Relaxed structures: Fm-3m LiF(100) on Fm-3m KCl(100)

5 cells of LiF(100) on 2 of KCl(100), with [031] along [001]; the film is strained by −0.5% and −0.5% in the plane and +0.6% along its normal. The learned potential PET-MAD placed the film on the substrate, for up to three pairs of terminations. DFT then relaxed up to 6 Å on each side of the interface, with the rest of the substrate held and the rest of the film rigid, and the same atoms of each slab alone.

The interface (12 Cl, 45 F, 12 K and 45 Li atoms), relaxed in r2SCAN+rVV10:
114
Lattice="4.4126 4.4126 0 -4.4126 4.4126 0 0 0 48" pbc="T T F"
Cl -0.002 0.002 6.768
K -2.207 2.208 6.794
K 2.205 2.208 6.794
Cl -0.002 4.414 6.768
Cl -2.204 2.209 9.887
Cl 2.209 2.209 9.887
K -4.405 4.418 9.886
K 0.007 4.418 9.886
Cl 0 0 13.011
K -2.206 2.206 13.011
K 2.206 2.206 13.011
Cl 0 4.413 13.011
K 0 0 16.131
Cl -2.206 2.206 16.131
Cl 2.206 2.206 16.131
K 0 4.413 16.131
K -2.204 2.214 19.248
K 2.208 2.211 19.224
Cl 0 0.007 19.266
Cl 0.004 4.418 19.266
Cl 2.209 2.212 22.3
K 0 0.016 22.372
Cl -2.206 2.228 22.38
K 0.005 4.424 22.372
Li -2.208 2.303 24.951
F -0.418 3.222 25.153
F -3.118 4.095 25.156
F 3.117 4.93 25.171
F 0.417 5.812 25.173
Li 0.461 1.467 25.307
Li 1.363 4.06 25.325
Li -1.367 4.981 25.308
Li -0.461 7.563 25.328
F 2.205 2.315 25.381
F 0.427 1.426 27.247
F -2.207 2.311 27.213
Li -0.465 3.188 27.212
Li -3.084 4.054 27.213
F -1.324 4.943 27.248
Li 3.085 4.98 27.214
Li 0.461 5.845 27.215
Li 2.204 2.309 27.279
F 1.32 4.089 27.253
F -0.428 7.607 27.254
Li 0.435 1.425 29.234
Li -2.207 2.311 29.224
F 2.205 2.31 29.241
F -0.443 3.191 29.236
F -3.087 4.076 29.236
Li 1.319 4.081 29.235
Li -1.321 4.952 29.234
F 3.086 4.959 29.237
F 0.44 5.843 29.237
Li -0.436 7.609 29.235
F 0.44 1.428 31.23
F -2.207 2.311 31.23
Li 2.205 2.311 31.23
Li -0.442 3.193 31.23
Li -3.09 4.076 31.23
F 1.323 4.076 31.23
F -1.325 4.958 31.23
Li 3.088 4.958 31.23
Li 0.44 5.841 31.23
F -0.442 7.606 31.23
Li 0.44 1.428 33.224
Li -2.207 2.311 33.224
F 2.205 2.311 33.224
F -0.442 3.193 33.224
F -3.09 4.076 33.224
Li 1.323 4.076 33.224
Li -1.325 4.958 33.224
F 3.088 4.958 33.224
F 0.44 5.841 33.224
Li -0.442 7.606 33.224
F 0.44 1.428 35.219
F -2.207 2.311 35.219
Li 2.205 2.311 35.219
Li -0.442 3.193 35.219
Li -3.09 4.076 35.219
F 1.323 4.076 35.219
F -1.325 4.958 35.219
Li 3.088 4.958 35.219
Li 0.44 5.841 35.219
F -0.442 7.606 35.219
Li 0.44 1.428 37.213
Li -2.207 2.311 37.213
F 2.205 2.311 37.213
F -0.442 3.193 37.213
F -3.09 4.076 37.213
Li 1.323 4.076 37.213
Li -1.325 4.958 37.213
F 3.088 4.958 37.213
F 0.44 5.841 37.213
Li -0.442 7.606 37.213
F 0.443 1.428 39.209
F -2.205 2.311 39.209
Li 2.209 2.312 39.22
Li -0.438 3.195 39.22
Li -3.086 4.077 39.22
F 1.325 4.076 39.209
F -1.322 4.958 39.209
Li 3.092 4.96 39.22
Li 0.444 5.842 39.22
F -0.44 7.606 39.209
Li 0.442 1.428 41.16
Li -2.206 2.31 41.16
F 2.209 2.311 41.242
F -0.438 3.193 41.242
F -3.086 4.076 41.242
Li 1.324 4.075 41.16
Li -1.323 4.958 41.16
F 3.092 4.959 41.242
F 0.444 5.841 41.242
Li -0.441 7.605 41.16

The strained slab of Fm-3m LiF(100) alone (45 F and 45 Li atoms), relaxed in r2SCAN+rVV10:
90
Lattice="4.4126 4.4126 0 -4.4126 4.4126 0 0 0 30.24" pbc="T T F"
F 2.206 2.313 7.117
F -0.442 3.196 7.117
F -3.089 4.078 7.117
F 3.088 4.96 7.117
F 0.441 5.843 7.117
Li 0.44 1.43 7.176
Li -2.208 2.312 7.176
Li 1.322 4.077 7.176
Li -1.325 4.96 7.176
Li -0.443 7.607 7.176
F 0.441 1.431 9.138
F -2.207 2.313 9.138
Li 2.204 2.313 9.124
Li -0.443 3.195 9.124
Li -3.091 4.077 9.124
F 1.323 4.078 9.138
F -1.325 4.961 9.138
Li 3.087 4.96 9.124
Li 0.439 5.843 9.124
F -0.442 7.608 9.138
Li 0.438 1.43 11.13
Li -2.21 2.313 11.13
F 2.205 2.313 11.128
F -0.443 3.196 11.128
F -3.091 4.078 11.128
Li 1.321 4.078 11.13
Li -1.327 4.96 11.13
F 3.087 4.961 11.128
F 0.44 5.843 11.128
Li -0.445 7.608 11.13
F 0.438 1.431 13.127
F -2.209 2.313 13.127
Li 2.203 2.313 13.127
Li -0.444 3.196 13.127
Li -3.092 4.079 13.127
F 1.321 4.079 13.127
F -1.327 4.961 13.127
Li 3.086 4.961 13.127
Li 0.438 5.844 13.127
F -0.444 7.609 13.127
Li 0.438 1.431 15.122
Li -2.209 2.313 15.122
F 2.203 2.313 15.122
F -0.444 3.196 15.122
F -3.092 4.079 15.122
Li 1.321 4.079 15.122
Li -1.327 4.961 15.122
F 3.086 4.961 15.122
F 0.438 5.844 15.122
Li -0.444 7.609 15.122
F 0.438 1.431 17.116
F -2.209 2.313 17.116
Li 2.203 2.313 17.116
Li -0.444 3.196 17.116
Li -3.092 4.079 17.116
F 1.321 4.079 17.116
F -1.327 4.961 17.116
Li 3.086 4.961 17.116
Li 0.438 5.844 17.116
F -0.444 7.609 17.116
Li 0.438 1.431 19.11
Li -2.209 2.313 19.11
F 2.203 2.313 19.11
F -0.444 3.196 19.11
F -3.092 4.079 19.11
Li 1.321 4.079 19.11
Li -1.327 4.961 19.11
F 3.086 4.961 19.11
F 0.438 5.844 19.11
Li -0.444 7.609 19.11
F 0.441 1.431 21.106
F -2.207 2.313 21.106
Li 2.207 2.315 21.117
Li -0.44 3.197 21.117
Li -3.088 4.08 21.117
F 1.323 4.079 21.106
F -1.324 4.961 21.106
Li 3.09 4.963 21.117
Li 0.442 5.845 21.117
F -0.442 7.609 21.106
Li 0.44 1.431 23.057
Li -2.208 2.313 23.057
F 2.208 2.314 23.139
F -0.44 3.196 23.139
F -3.087 4.079 23.139
Li 1.323 4.078 23.057
Li -1.325 4.961 23.057
F 3.09 4.962 23.139
F 0.443 5.844 23.139
Li -0.443 7.608 23.057
